Relaxed point defects in SrSmInS3Se (Pnma)

Each is one defect in a periodic cell, named by the atoms that it adds and removes. Nearby atoms may have rearranged, and its site needn't be the most stable one. Unless it was free, the lattice is the bulk crystal's, which may come from another functional.

Sm in place of one S atom (In12S35Se12Sm13Sr12, charge +1), loosely relaxed in r2SCAN+rVV10:
84
Lattice="11.4789 0 0 0 12.109 0 0 0 14.4493" pbc="T T T"
Se 1.63 3.064 0.101
Se 1.634 7.111 0.131
Se 1.699 11.105 0.104
Sm 7.125 1.11 1.158
S 5.072 2.954 1.303
S 5.029 7.112 1.267
Sm 7.004 9.068 1.421
S 5.081 11.265 1.384
Sm 6.961 5.09 1.463
In 10.848 11.127 1.633
In 10.813 3.1 1.659
In 10.853 7.078 1.679
Sr 2.847 1.09 2.176
Sr 3.059 5.058 2.304
Sr 3.023 9.109 2.307
S 8.423 3.043 2.695
S 8.503 7.102 2.677
S 8.298 11.244 2.783
S 0.041 1.033 3.066
S 0.103 5.067 3.101
S 0.068 9.142 3.088
S 5.889 5.067 4.09
S 5.901 8.87 4.09
Sm 5.805 11.483 4.149
S 2.766 3.034 4.444
S 2.703 7.091 4.432
S 2.896 11.194 4.466
Sr 9.073 1.167 4.879
In 5.406 2.64 4.931
Sr 8.841 5.099 4.896
Sr 8.861 9.116 4.913
In 5.007 6.905 5.61
Sm 1.358 1.048 5.794
Sm 1.342 5.069 5.808
Sm 1.254 9.105 5.79
S 10.9 3.099 5.924
S 10.806 7.084 5.927
S 10.896 11.143 5.859
In 4.709 10.853 6.713
Se 7.637 11.479 6.865
Se 7.527 3.19 7.101
Se 7.356 7.276 7.145
Se 4.053 5.036 7.378
Se 3.921 1.124 7.544
Se 3.754 8.642 7.491
S 0.649 1.057 8.502
S 0.666 5.082 8.514
S 0.607 9.134 8.517
Sm 10.209 3.072 8.618
Sm 10.223 7.101 8.634
Sm 10.2 11.185 8.555
In 6.47 1.108 8.777
In 6.378 4.995 8.831
In 6.421 8.898 9.114
Sr 2.631 3.081 9.588
Sr 2.52 11.125 9.629
Sr 2.537 7.013 9.692
S 8.754 1.042 9.949
S 8.739 5.11 9.935
S 8.785 9.134 9.954
S 5.56 11.042 10.104
S 5.644 3.028 10.316
S 5.606 6.95 10.396
S 11.37 3.066 11.35
S 11.35 7.106 11.387
S 11.384 11.136 11.358
S 3.047 1.026 11.76
S 2.999 5.046 11.827
S 3.023 9.096 11.772
Sr 8.417 3.084 12.065
Sr 8.415 7.081 12.135
Sr 8.46 11.125 12.09
In 0.667 1.056 12.733
In 0.613 5.077 12.797
In 0.65 9.118 12.789
S 6.439 0.991 13.006
Sm 4.531 3.05 12.998
Sm 4.503 7.076 13.033
Sm 4.503 11.104 12.996
S 6.441 5.052 13.204
S 6.432 9.133 13.163
Se 9.824 1.028 14.308
Se 9.793 5.073 14.326
Se 9.779 9.195 14.375

Sm in place of one S atom (In12S35Se12Sm13Sr12, charge +3), relaxed in r2SCAN+rVV10:
84
Lattice="11.4789 0 0 0 12.109 0 0 0 14.4493" pbc="T T T"
Se 1.731 7.058 0.155
Se 1.86 3.329 0.258
Se 1.86 10.774 0.262
S 5.112 3.027 1.245
S 5.112 7.062 1.231
S 5.113 11.094 1.244
Sm 7.047 5.044 1.348
Sm 6.967 1.006 1.42
Sm 7.048 9.077 1.351
In 10.813 3.18 1.642
In 10.847 7.051 1.638
In 10.825 10.92 1.688
Sr 3.295 1.005 2.449
Sr 3.218 5.074 2.425
Sr 3.225 9.045 2.431
S 8.502 2.985 2.635
S 8.501 7.062 2.638
S 8.5 11.136 2.645
S 0.23 1 2.741
S 0.175 5.075 3.07
S 0.181 9.02 3.084
S 5.876 5.09 4.013
S 5.874 9.033 4.018
S 5.813 1.006 4.188
S 2.807 2.974 4.618
S 2.79 7.06 4.577
S 2.808 11.147 4.621
Sr 8.78 5.071 4.848
Sr 8.689 1.006 4.935
Sr 8.78 9.049 4.854
Sm 1.052 1.006 5.476
In 5.228 3.166 5.479
In 5.162 7.059 5.543
In 5.228 10.956 5.485
Sm 1.233 5.044 5.73
Sm 1.242 9.078 5.742
S 10.741 3.033 5.772
S 10.744 11.086 5.776
S 10.768 7.061 5.851
Se 7.424 3.051 7.046
Se 7.379 7.07 7.026
Se 7.424 11.079 7.05
Se 4.118 4.988 7.297
Se 4.111 9.138 7.3
Se 0.964 1.013 8.373
In 5.536 1.007 8.369
S 0.737 5.087 8.381
S 0.734 9.045 8.391
Sm 10.175 3.168 8.458
Sm 10.274 7.065 8.547
Sm 10.182 10.965 8.466
In 6.358 5.04 8.874
In 6.364 9.092 8.873
Sr 2.797 3.207 9.511
Sr 2.696 7.066 9.514
Sr 2.794 10.928 9.519
S 9.063 1.013 9.836
S 8.715 5.102 9.792
S 8.721 9.031 9.797
S 5.691 2.971 10.299
S 5.628 7.066 10.276
S 5.694 11.157 10.299
Sm 0.005 1.025 11.114
S 11.329 3.578 11.126
S 11.342 10.576 11.141
S 11.409 7.069 11.275
S 3.08 5.064 11.746
S 3.083 9.063 11.745
S 2.808 1.008 11.854
Sr 8.398 3.086 11.951
Sr 8.471 7.066 12.031
Sr 8.412 11.05 11.965
In 0.741 5.228 12.784
In 0.741 8.907 12.786
Sm 4.626 3.056 12.945
Sm 4.632 11.07 12.944
Sm 4.576 7.063 12.979
S 6.515 5.059 13.1
S 6.519 9.068 13.101
S 6.595 1.01 13.157
Se 10.172 1.035 13.839
In 1.301 0.994 13.981
Se 9.884 5.042 14.282
Se 9.888 9.111 14.295

Sm in place of one S atom (In12S35Se12Sm13Sr12, charge +5), relaxed in r2SCAN+rVV10:
84
Lattice="11.4789 0 0 0 12.109 0 0 0 14.4493" pbc="T T T"
Se 1.724 7.06 0.155
Se 1.864 3.372 0.251
Se 1.86 10.751 0.255
S 5.111 7.063 1.248
S 5.11 3.027 1.277
Sm 7.042 5.052 1.343
Sm 7.042 9.075 1.342
S 5.111 11.099 1.276
Sm 6.97 1.01 1.41
In 10.857 7.062 1.64
In 10.797 3.217 1.686
In 10.799 10.91 1.689
Sr 3.212 5.081 2.441
Sr 3.214 9.044 2.44
Sr 3.313 1.008 2.489
S 8.485 2.992 2.648
S 8.505 7.063 2.621
S 8.484 11.135 2.648
S 0.237 1.009 2.712
S 0.168 5.096 3.095
S 0.167 9.028 3.096
S 5.892 5.109 4.032
S 5.893 9.017 4.032
S 5.798 1.008 4.214
S 2.777 2.97 4.648
S 2.779 7.064 4.594
S 2.779 11.158 4.651
Sr 8.797 5.093 4.821
Sr 8.799 9.032 4.819
Sr 8.686 1.008 4.902
In 5.2 3.195 5.43
In 5.2 10.928 5.431
Sm 1.002 1.009 5.469
In 5.133 7.062 5.563
Sm 1.219 5.055 5.741
Sm 1.219 9.073 5.741
S 10.698 3.042 5.798
S 10.697 11.085 5.8
S 10.753 7.063 5.87
Se 7.379 7.068 7.016
Se 7.329 2.942 7.108
Se 7.322 11.191 7.111
Se 4.118 4.961 7.315
Se 4.114 9.16 7.318
Se 0.959 1.01 8.401
S 0.726 5.102 8.391
S 0.725 9.024 8.392
Sm 10.218 3.192 8.486
Sm 10.221 10.935 8.491
Sm 10.244 7.063 8.562
In 6.349 5.083 8.849
In 6.347 9.043 8.851
In 6.645 1.009 8.977
Sr 2.69 7.064 9.528
Sr 2.735 3.231 9.557
Sr 2.732 10.898 9.558
S 8.683 5.069 9.796
S 8.685 9.058 9.795
S 9.052 1.009 9.912
S 5.63 2.938 10.262
S 5.616 7.062 10.292
S 5.628 11.187 10.263
S 11.308 3.566 11.105
S 11.317 10.571 11.108
Sm 0.097 1.015 11.231
S 11.395 7.065 11.281
S 3.086 5.059 11.755
S 3.086 9.067 11.754
S 2.79 1.008 11.92
Sr 8.445 7.064 12.033
Sr 8.448 3.121 12.06
Sr 8.453 11.008 12.062
In 0.736 5.223 12.784
In 0.736 8.906 12.784
Sm 4.599 3.045 13.009
Sm 4.558 7.063 13.003
Sm 4.602 11.08 13.008
S 6.586 1.008 13.144
S 6.488 5.043 13.092
S 6.49 9.083 13.091
Se 10.163 1.013 13.858
In 1.283 1.008 14.139
Se 9.885 5.033 14.292
Se 9.885 9.101 14.292

Sm in place of one S atom (In12S35Se12Sm13Sr12, charge +2, atomic moments summing to 0.6 μB), loosely relaxed in r2SCAN+rVV10:
84
Lattice="11.4789 0 0 0 12.109 0 0 0 14.4493" pbc="T T T"
Se 1.637 3.068 0.108
Se 1.637 7.112 0.133
Se 1.704 11.11 0.108
Sm 7.135 1.121 1.159
S 5.073 2.957 1.296
S 5.035 7.102 1.261
Sm 7.024 9.041 1.39
S 5.088 11.255 1.359
Sm 6.968 5.084 1.459
In 10.854 11.121 1.625
In 10.823 3.095 1.664
In 10.857 7.075 1.678
Sr 2.844 1.097 2.175
Sr 3.058 5.057 2.31
Sr 3.011 9.085 2.295
S 8.44 3.039 2.698
S 8.51 7.088 2.683
S 8.288 11.227 2.774
S 0.034 1.011 3.09
S 0.107 5.067 3.112
S 0.074 9.15 3.11
S 5.879 5.012 4.099
S 5.879 8.793 4.08
Sm 5.791 11.364 4.083
S 2.783 3.031 4.458
S 2.72 7.089 4.463
S 2.925 11.18 4.539
In 5.421 2.559 4.809
Sr 9.003 1.14 4.9
Sr 8.836 5.085 4.9
Sr 8.858 9.085 4.91
In 5.022 6.851 5.613
Sm 1.311 1.076 5.786
Sm 1.341 5.06 5.817
Sm 1.246 9.085 5.797
S 10.872 3.09 5.917
S 10.813 7.078 5.934
S 10.843 11.138 5.907
In 4.638 11.037 6.777
Se 7.405 11.328 6.783
Se 7.477 3.124 7.085
Se 7.365 7.205 7.125
Se 3.957 1.261 7.496
Se 3.992 5.16 7.461
Se 3.881 8.769 7.495
S 0.672 1.053 8.501
S 0.662 5.077 8.521
S 0.655 9.122 8.519
Sm 10.214 3.076 8.613
Sm 10.236 7.089 8.637
Sm 10.259 11.152 8.612
In 6.455 1.183 8.834
In 6.378 5.029 8.821
In 6.405 8.912 9.074
Sr 2.616 3.101 9.616
Sr 2.575 7.041 9.67
Sr 2.536 11.141 9.66
S 8.757 1.015 9.901
S 8.737 5.098 9.911
S 8.772 9.141 9.917
S 5.577 11.096 10.073
S 5.641 3.084 10.335
S 5.646 6.975 10.413
S 11.371 3.058 11.344
S 11.354 7.11 11.378
S 11.398 11.136 11.368
S 3.046 1.044 11.766
S 2.992 5.065 11.832
S 3.031 9.108 11.777
Sr 8.427 3.082 12.057
Sr 8.415 7.082 12.117
Sr 8.478 11.123 12.102
In 0.676 1.067 12.754
In 0.605 5.078 12.792
In 0.661 9.106 12.799
S 6.455 1.006 13.005
Sm 4.53 3.065 13.006
Sm 4.514 7.082 13.026
Sm 4.512 11.124 12.981
S 6.438 9.15 13.146
S 6.453 5.055 13.2
Se 9.828 1.021 14.319
Se 9.795 5.071 14.333
Se 9.786 9.185 14.38

Sm in place of one S atom (In12S35Se12Sm13Sr12, charge +4, atomic moments summing to 0.5 μB), loosely relaxed in r2SCAN+rVV10:
84
Lattice="11.4789 0 0 0 12.109 0 0 0 14.4493" pbc="T T T"
Se 1.719 7.059 0.146
Se 1.855 3.343 0.246
Se 1.854 10.772 0.248
S 5.1 7.063 1.233
S 5.107 3.026 1.26
Sm 7.039 5.05 1.342
Sm 7.039 9.075 1.342
S 5.108 11.099 1.259
Sm 6.965 1.009 1.403
In 10.853 7.059 1.625
In 10.805 3.201 1.664
In 10.809 10.919 1.676
Sr 3.209 5.077 2.424
Sr 3.214 9.047 2.426
Sr 3.298 1.007 2.455
S 8.491 2.988 2.632
S 8.506 7.063 2.613
S 8.491 11.137 2.634
S 0.226 1.006 2.717
S 0.169 5.09 3.074
S 0.17 9.026 3.078
S 5.883 5.108 4.01
S 5.885 9.016 4.011
S 5.81 1.008 4.213
S 2.801 2.973 4.62
S 2.784 7.064 4.577
S 2.805 11.154 4.627
Sr 8.799 5.085 4.817
Sr 8.802 9.039 4.817
Sr 8.699 1.008 4.906
In 5.228 3.191 5.442
In 5.232 10.932 5.445
Sm 1.033 1.009 5.459
In 5.143 7.062 5.545
Sm 1.232 5.047 5.727
Sm 1.234 9.08 5.73
S 10.736 3.04 5.761
S 10.738 11.086 5.761
S 10.764 7.062 5.852
Se 7.43 3.075 7.027
Se 7.373 7.066 7.01
Se 7.433 11.053 7.028
Se 4.118 4.958 7.296
Se 4.118 9.165 7.298
Se 0.946 1.011 8.374
Sm 10.182 3.191 8.443
S 0.732 5.09 8.376
S 0.732 9.037 8.377
Sm 10.186 10.937 8.445
Sm 10.26 7.064 8.545
In 6.351 1.007 8.776
In 6.361 5.079 8.842
In 6.362 9.043 8.845
Sr 2.769 3.212 9.531
Sr 2.684 7.064 9.514
Sr 2.767 10.919 9.532
S 8.953 1.009 9.806
S 8.701 5.094 9.79
S 8.703 9.035 9.791
S 5.662 3.018 10.313
S 5.609 7.061 10.275
S 5.663 11.107 10.312
Sm 0.002 1.015 11.133
S 11.309 3.567 11.096
S 11.318 10.57 11.1
S 11.394 7.066 11.269
S 3.068 5.061 11.745
S 3.07 9.064 11.743
S 2.766 1.007 11.862
Sr 8.41 3.112 11.996
Sr 8.45 7.064 12.028
Sr 8.416 11.018 12.002
In 0.726 5.222 12.774
In 0.726 8.907 12.775
Sm 4.599 3.051 12.976
Sm 4.557 7.063 12.985
Sm 4.602 11.074 12.975
S 6.575 1.008 13.14
S 6.493 5.057 13.101
S 6.495 9.068 13.099
Se 10.148 1.018 13.819
In 1.273 1.003 14.023
Se 9.881 5.025 14.276
Se 9.882 9.111 14.279

Sm in place of one S atom (In12S35Se12Sm13Sr12, charge +6, atomic moments summing to 0.7 μB), relaxed in r2SCAN+rVV10:
84
Lattice="11.4789 0 0 0 12.109 0 0 0 14.4493" pbc="T T T"
Se 1.863 3.375 0.245
Se 1.735 7.058 0.171
Se 1.861 10.749 0.255
S 5.107 3.029 1.285
Sm 7.032 5.051 1.344
S 5.109 7.064 1.252
Sm 7.034 9.076 1.343
S 5.108 11.098 1.283
Sm 6.967 1.009 1.407
In 10.859 7.058 1.636
In 10.804 3.236 1.709
In 10.806 10.889 1.723
Sr 3.325 1.008 2.496
Sr 3.217 5.082 2.451
Sr 3.222 9.043 2.453
S 8.487 2.995 2.639
S 8.512 7.063 2.607
S 8.486 11.133 2.643
S 0.248 1.008 2.677
S 0.177 5.108 3.105
S 0.18 9.009 3.105
S 5.903 5.12 4.045
S 5.904 9.007 4.045
S 5.804 1.01 4.22
S 2.78 7.062 4.606
S 2.781 2.972 4.653
S 2.784 11.156 4.656
Sr 8.804 5.097 4.812
Sr 8.805 9.025 4.809
Sr 8.685 1.01 4.889
In 5.203 3.2 5.427
In 5.207 10.928 5.425
Sm 1.008 1.008 5.457
In 5.132 7.062 5.582
Sm 1.23 9.074 5.749
S 10.703 3.042 5.772
Sm 1.227 5.051 5.752
S 10.702 11.082 5.762
S 10.772 7.059 5.873
Se 7.399 7.069 7.048
Se 7.33 2.947 7.117
Se 7.33 11.19 7.117
Se 4.127 4.971 7.323
Se 4.126 9.155 7.321
Se 0.932 1.006 8.39
Sm 10.192 3.16 8.441
S 0.707 5.086 8.417
S 0.701 9.041 8.406
Sm 10.194 10.968 8.434
Sm 10.23 7.064 8.553
In 6.355 5.076 8.868
In 6.354 9.05 8.863
In 6.634 1.009 8.976
Sr 2.749 3.213 9.542
Sr 2.698 7.065 9.521
Sr 2.747 10.91 9.541
S 8.71 5.059 9.809
S 8.712 9.073 9.808
S 9.041 1.011 9.909
S 5.633 2.939 10.272
S 5.633 7.065 10.304
S 5.633 11.186 10.27
S 11.327 3.562 11.063
S 11.306 10.557 11.064
Sm 0.063 1.006 11.238
S 11.393 7.07 11.288
S 3.079 5.058 11.743
S 3.073 9.069 11.745
S 2.758 1.003 11.914
Sr 8.432 7.066 12.042
Sr 8.417 3.119 12.052
Sr 8.416 11.014 12.057
In 0.757 5.231 12.814
In 0.754 8.905 12.825
Sm 4.585 3.042 13.016
Sm 4.551 7.064 13.008
Sm 4.586 11.084 13.016
S 6.566 1.01 13.144
S 6.477 5.043 13.095
S 6.477 9.084 13.093
Se 10.15 1.02 13.804
In 1.265 1.007 14.158
Se 9.905 5.019 14.278
Se 9.901 9.123 14.281

Sm in place of one Se atom (In12S36Se11Sm13Sr12, charge +1), loosely relaxed in r2SCAN+rVV10:
84
Lattice="11.4789 0 0 0 12.109 0 0 0 14.4493" pbc="T T T"
Se 1.636 3.042 0.143
Se 1.623 11.073 0.134
Se 1.649 7.041 0.181
S 5.023 7.011 1.312
S 5.026 11.059 1.325
Sm 6.951 0.963 1.438
S 5.014 2.959 1.35
Sm 6.944 4.999 1.449
Sm 7.007 9.045 1.37
In 10.712 3.087 1.561
In 10.709 11.01 1.572
In 10.888 7.016 1.699
Sr 2.982 0.991 2.267
Sr 3.017 9.065 2.314
Sr 3.056 4.98 2.419
S 8.5 7.017 2.608
S 8.402 2.978 2.73
S 11.438 0.996 2.806
S 8.396 11.073 2.757
S 0.098 4.989 3.128
S 0.076 9.076 3.1
S 5.838 8.727 3.937
S 5.803 4.942 4.148
S 5.722 0.765 4.342
S 2.618 11.202 4.483
S 2.72 7.087 4.57
S 2.65 2.867 4.674
Sr 8.914 8.969 4.826
Sr 8.818 5.095 4.852
Sr 8.576 1.048 5.06
Sm 0.739 1.039 5.325
In 5.754 10.614 5.331
In 5.084 6.877 5.543
Sm 1.279 9.157 5.805
Sm 1.243 5.012 5.854
S 10.696 11.043 5.939
S 10.659 3.075 5.963
In 5.191 3.309 6.036
S 10.803 7.059 5.98
Sm 3.829 0.716 6.463
Se 7.254 7.202 7.115
Se 7.656 10.861 7.086
Se 7.693 3.46 7.187
Se 4.065 9.8 7.231
Se 3.909 5.392 7.477
S 1.469 0.993 8.057
S 0.791 9.07 8.524
S 0.697 5.045 8.567
Sm 10.206 3.116 8.697
Sm 10.277 7.075 8.681
Sm 10.293 11.054 8.677
In 6.151 1.058 8.754
In 6.381 9.156 8.948
In 6.427 5.138 8.989
S 8.734 0.994 9.736
Sr 2.722 3.136 9.672
Sr 2.617 7.081 9.709
Sr 2.679 11.044 9.791
S 8.812 9.087 9.931
S 8.807 5.116 10.018
S 5.66 3.132 10.394
S 5.612 7.144 10.351
S 5.689 11.072 10.452
S 11.425 2.976 11.316
S 11.426 11.143 11.318
S 11.407 7.074 11.389
S 3.034 1.036 11.822
S 3.019 5.073 11.842
S 3.027 9.052 11.871
Sr 8.402 2.994 12.072
Sr 8.406 11.139 12.055
Sr 8.449 7.089 12.155
In 0.645 5.02 12.804
In 0.655 9.09 12.822
In 0.658 1.014 12.853
Sm 4.532 3.041 13.059
Sm 4.547 7.053 13.074
Sm 4.537 11.096 13.056
S 6.438 1.015 13.196
S 6.477 5.048 13.198
S 6.466 9.071 13.166
Se 9.73 0.991 14.22
Se 9.804 5.019 14.294
Se 9.791 9.098 14.291

Sm in place of one Se atom (In12S36Se11Sm13Sr12, charge +3), loosely relaxed in r2SCAN+rVV10:
84
Lattice="11.4789 0 0 0 12.109 0 0 0 14.4493" pbc="T T T"
Se 1.657 3.033 0.174
Se 1.641 7.056 0.171
Se 1.656 11.083 0.171
S 5.043 7.062 1.2
S 5.036 3.039 1.331
Sm 7.008 5.056 1.326
Sm 7.006 9.068 1.326
S 5.034 11.084 1.329
Sm 6.97 1.005 1.382
In 10.756 3.064 1.634
In 10.755 11.058 1.635
In 10.885 7.063 1.704
Sr 2.991 1.006 2.316
Sr 3.033 5.057 2.31
Sr 3.034 9.061 2.307
S 8.517 7.061 2.614
S 8.396 3.036 2.706
S 8.396 11.085 2.707
S 11.477 1.005 3.004
S 0.097 5.008 3.134
S 0.1 9.117 3.137
S 5.868 5.388 3.965
S 5.859 8.75 3.965
S 5.769 0.998 4.073
S 2.675 7.061 4.561
S 2.707 2.891 4.738
S 2.713 11.233 4.742
Sr 8.801 5.099 4.833
Sr 8.801 9.02 4.832
Sr 8.679 1.007 4.899
In 5.195 3.617 5.341
In 5.193 10.519 5.348
Sm 0.884 1.007 5.583
In 4.945 7.065 5.738
Sm 1.181 5.02 5.818
Sm 1.182 9.101 5.817
S 10.595 3.069 5.995
S 10.749 7.061 5.963
S 10.592 11.054 5.998
Sm 4.686 1.018 6.34
Se 7.341 7.071 7.055
Se 7.222 2.832 7.167
Se 7.211 11.309 7.159
Se 3.997 5.048 7.395
Se 3.998 9.075 7.396
S 1.039 1.008 8.345
S 0.702 5.063 8.538
S 0.704 9.06 8.539
Sm 10.347 3.033 8.723
Sm 10.235 7.063 8.667
Sm 10.354 11.09 8.728
In 6.388 5.033 8.876
In 6.387 9.091 8.878
In 6.673 1.005 9.27
Sr 2.668 7.062 9.608
Sr 2.578 3.111 9.744
Sr 2.582 11.015 9.745
S 8.748 4.986 9.869
S 8.748 9.139 9.867
S 8.981 1.005 10.101
S 5.54 2.993 10.283
S 5.664 7.061 10.29
S 5.54 11.126 10.286
S 11.447 3.022 11.384
S 11.392 7.061 11.366
S 11.45 11.1 11.389
S 3.028 1.007 11.807
S 3.039 5.068 11.821
S 3.042 9.053 11.818
Sr 8.443 7.062 12.083
Sr 8.516 3.047 12.214
Sr 8.518 11.076 12.215
In 0.669 5.06 12.832
In 0.673 9.058 12.833
In 0.689 1.008 12.88
Sm 4.578 7.06 12.98
S 6.459 1.006 13.127
Sm 4.512 3.02 13.069
S 6.473 5.008 13.083
S 6.474 9.113 13.083
Sm 4.511 11.101 13.069
Se 9.797 1.008 14.323
Se 9.816 5.046 14.32
Se 9.819 9.083 14.319

Sm in place of one Se atom (In12S36Se11Sm13Sr12, charge +5), relaxed in r2SCAN+rVV10:
84
Lattice="11.4789 0 0 0 12.109 0 0 0 14.4493" pbc="T T T"
Se 1.692 11.097 0.13
Se 1.613 3.034 0.163
Se 1.599 7.108 0.195
S 5.022 7.051 1.236
Sm 6.983 1.071 1.341
S 5.03 3.01 1.339
Sm 7.012 8.995 1.293
Sm 6.947 5.042 1.423
S 5.073 11.102 1.389
In 10.895 11.067 1.612
In 10.758 3.085 1.654
In 10.875 7.041 1.741
Sr 3.017 1.014 2.321
Sr 3.003 5.067 2.324
Sr 3.022 9.063 2.371
S 8.503 7.038 2.633
S 8.408 3.018 2.732
S 8.34 11.111 2.763
S 0.003 0.998 3.018
S 0.06 5 3.185
S 0.06 9.134 3.164
S 5.801 8.68 3.908
S 5.839 5.162 4.138
In 6.2 10.966 4.125
S 5.625 1.16 4.272
S 2.692 3.039 4.537
S 2.638 7.052 4.564
S 2.829 11.128 4.674
Sr 8.924 8.972 4.837
Sr 8.807 5.059 4.872
Sr 8.77 1.069 4.957
Sm 1.054 1.006 5.554
In 4.945 3.395 5.58
In 4.915 7.021 5.701
Sm 1.178 5.034 5.868
Sm 1.221 9.122 5.853
S 10.758 7.054 6.007
S 10.734 11.147 6.059
S 10.679 2.986 6.152
Se 7.358 10.932 6.763
Sm 4.538 11.711 6.773
Se 7.298 7.017 7.089
Se 7.064 2.843 7.154
Se 3.906 8.98 7.43
Se 3.941 5.055 7.453
S 2.526 1.028 7.833
S 0.663 5.095 8.601
S 0.593 9.111 8.569
Sm 10.204 7.086 8.701
Sm 10.059 10.957 8.696
Sm 10.212 3.205 8.841
In 6.338 9.009 8.788
In 6.316 5.148 8.916
In 6.559 1.298 9.266
Sr 2.648 3.159 9.743
Sr 2.587 7.114 9.673
S 5.374 11.302 9.714
Sr 2.392 11.054 9.842
S 8.675 5.07 9.947
S 8.606 9.105 9.939
S 8.898 1.018 9.991
S 5.583 7.124 10.331
S 5.579 3.198 10.438
S 11.429 2.996 11.34
S 11.341 11.169 11.34
S 11.337 7.102 11.398
S 3.018 1.036 11.835
S 3.033 9.109 11.848
S 2.991 5.108 11.87
Sr 8.466 3.066 12.248
Sr 8.414 7.082 12.178
Sr 8.502 11.122 12.257
In 0.646 9.088 12.823
In 0.668 1.034 12.882
In 0.636 5.083 12.853
Sm 4.534 7.086 13.022
S 6.419 1.003 13.09
Sm 4.475 3.069 13.11
S 6.417 9.182 13.066
Sm 4.468 11.142 13.124
S 6.455 5.057 13.177
Se 9.821 5.04 14.324
Se 9.773 0.995 14.371
Se 9.8 9.156 14.379

Sm in place of one Se atom (In12S36Se11Sm13Sr12, charge -1), loosely relaxed in r2SCAN+rVV10:
84
Lattice="11.4789 0 0 0 12.109 0 0 0 14.4493" pbc="T T T"
Se 1.65 3.05 0.132
Se 1.651 11.067 0.132
Se 1.655 7.06 0.179
S 4.996 3.067 1.294
S 5.017 7.061 1.292
S 4.994 11.056 1.293
Sm 6.962 5.039 1.434
Sm 6.958 9.083 1.439
Sm 6.905 1.005 1.52
In 10.732 3.091 1.568
In 10.731 11.03 1.568
In 10.894 7.063 1.699
Sr 3.061 1.006 2.321
Sr 3.046 5.031 2.383
Sr 3.047 9.092 2.384
S 8.515 7.061 2.606
S 8.436 3.018 2.728
S 8.437 11.103 2.731
S 0.034 1.005 2.794
S 0.094 5.015 3.108
S 0.095 9.111 3.112
S 5.766 1.004 4.043
S 5.859 5.26 4.071
S 5.845 8.883 4.08
S 2.635 2.93 4.586
S 2.68 7.059 4.555
S 2.639 11.198 4.597
Sr 8.844 5.116 4.858
Sr 8.842 9.004 4.858
Sr 8.492 1.005 5.09
Sm 0.764 1.006 5.339
In 5.407 3.418 5.628
In 4.99 7.064 5.711
In 5.399 10.716 5.66
Sm 1.249 4.996 5.844
Sm 1.252 9.125 5.844
S 10.678 3.054 5.942
S 10.68 11.069 5.945
S 10.797 7.062 5.962
Sm 3.974 1.02 6.343
Se 7.741 3.398 7.169
Se 7.353 7.061 7.152
Se 7.744 10.72 7.173
Se 3.924 5.147 7.482
Se 3.927 8.963 7.482
S 1.589 1.015 8.019
S 0.664 9.066 8.55
S 0.665 5.057 8.551
In 6.215 1.003 8.722
Sm 10.22 3.099 8.687
Sm 10.197 7.06 8.661
Sm 10.222 11.024 8.687
In 6.398 5.053 8.953
In 6.403 9.06 8.961
Sr 2.633 7.061 9.625
Sr 2.691 3.145 9.691
Sr 2.692 10.984 9.685
S 8.737 1.006 9.789
S 8.792 5.064 10.024
S 8.794 9.058 10.028
S 5.647 3.081 10.4
S 5.645 7.059 10.382
S 5.647 11.037 10.397
S 11.427 2.979 11.315
S 11.432 11.146 11.314
S 11.399 7.062 11.381
S 3.018 1.007 11.789
S 3.017 5.085 11.837
S 3.019 9.043 11.832
Sr 8.394 2.987 12.089
Sr 8.394 11.138 12.091
Sr 8.444 7.063 12.171
In 0.648 5.029 12.799
In 0.65 9.094 12.799
In 0.662 1.008 12.854
Sm 4.526 3.035 13.029
Sm 4.525 11.091 13.029
Sm 4.549 7.064 13.052
S 6.422 1.008 13.218
S 6.473 5.047 13.189
S 6.473 9.078 13.192
Se 9.755 1.01 14.213
Se 9.806 5.028 14.289
Se 9.805 9.105 14.288

Sm in place of one Se atom (In12S36Se11Sm13Sr12, charge +2, atomic moments summing to 0.6 μB), loosely relaxed in r2SCAN+rVV10:
84
Lattice="11.4789 0 0 0 12.109 0 0 0 14.4493" pbc="T T T"
Se 1.639 3.041 0.139
Se 1.633 11.069 0.137
Se 1.66 7.039 0.184
S 5.019 2.967 1.35
S 5.036 7.013 1.313
S 5.039 11.075 1.338
Sm 6.968 0.981 1.411
Sm 6.966 5.002 1.41
Sm 7.015 9.05 1.363
In 10.714 3.093 1.55
In 10.717 11.01 1.569
In 10.896 7.014 1.695
Sr 2.997 0.989 2.268
Sr 3.019 9.065 2.318
Sr 3.053 4.994 2.393
S 8.507 7.019 2.607
S 8.408 2.987 2.729
S 11.453 1.011 2.806
S 8.397 11.086 2.757
S 0.112 4.977 3.141
S 0.073 9.074 3.108
S 5.833 8.747 3.932
S 5.8 4.966 4.102
S 5.684 0.827 4.379
S 2.618 11.207 4.501
S 2.73 7.071 4.609
S 2.738 2.839 4.777
Sr 8.832 5.099 4.835
Sr 8.894 8.976 4.829
Sr 8.579 1.044 5.03
Sm 0.71 1.028 5.326
In 5.748 10.628 5.339
In 5.083 6.88 5.548
Sm 1.263 9.153 5.807
In 5.268 3.306 5.891
Sm 1.229 5.011 5.87
S 10.68 11.04 5.945
S 10.653 3.078 5.973
S 10.788 7.058 5.991
Sm 3.779 0.668 6.51
Se 7.622 3.443 7.145
Se 7.214 7.224 7.112
Se 7.618 10.946 7.099
Se 4.044 9.795 7.244
Se 3.971 5.198 7.461
S 1.435 0.972 8.071
S 0.797 9.068 8.528
S 0.707 5.035 8.57
Sm 10.202 3.11 8.706
Sm 10.303 7.079 8.698
Sm 10.306 11.069 8.688
In 6.115 1.082 8.781
In 6.416 5.141 9.003
In 6.389 9.171 8.957
S 8.712 1.003 9.724
Sr 2.704 3.114 9.704
Sr 2.643 7.059 9.682
Sr 2.665 11.033 9.816
S 8.816 9.092 9.913
S 8.802 5.112 9.985
S 5.605 7.148 10.344
S 5.669 3.137 10.405
S 5.675 11.092 10.434
S 11.422 2.972 11.314
S 11.423 11.144 11.325
S 11.414 7.074 11.391
S 3.033 1.029 11.831
S 3.023 5.074 11.839
S 3.026 9.039 11.87
Sr 8.408 2.995 12.071
Sr 8.451 7.093 12.145
Sr 8.408 11.142 12.053
In 0.654 5.021 12.801
In 0.657 9.089 12.828
In 0.659 1.011 12.858
Sm 4.529 3.04 13.063
Sm 4.546 7.051 13.075
Sm 4.532 11.094 13.066
S 6.437 1.015 13.184
S 6.48 5.051 13.176
S 6.461 9.077 13.157
Se 9.732 0.99 14.227
Se 9.812 5.027 14.292
Se 9.792 9.095 14.295
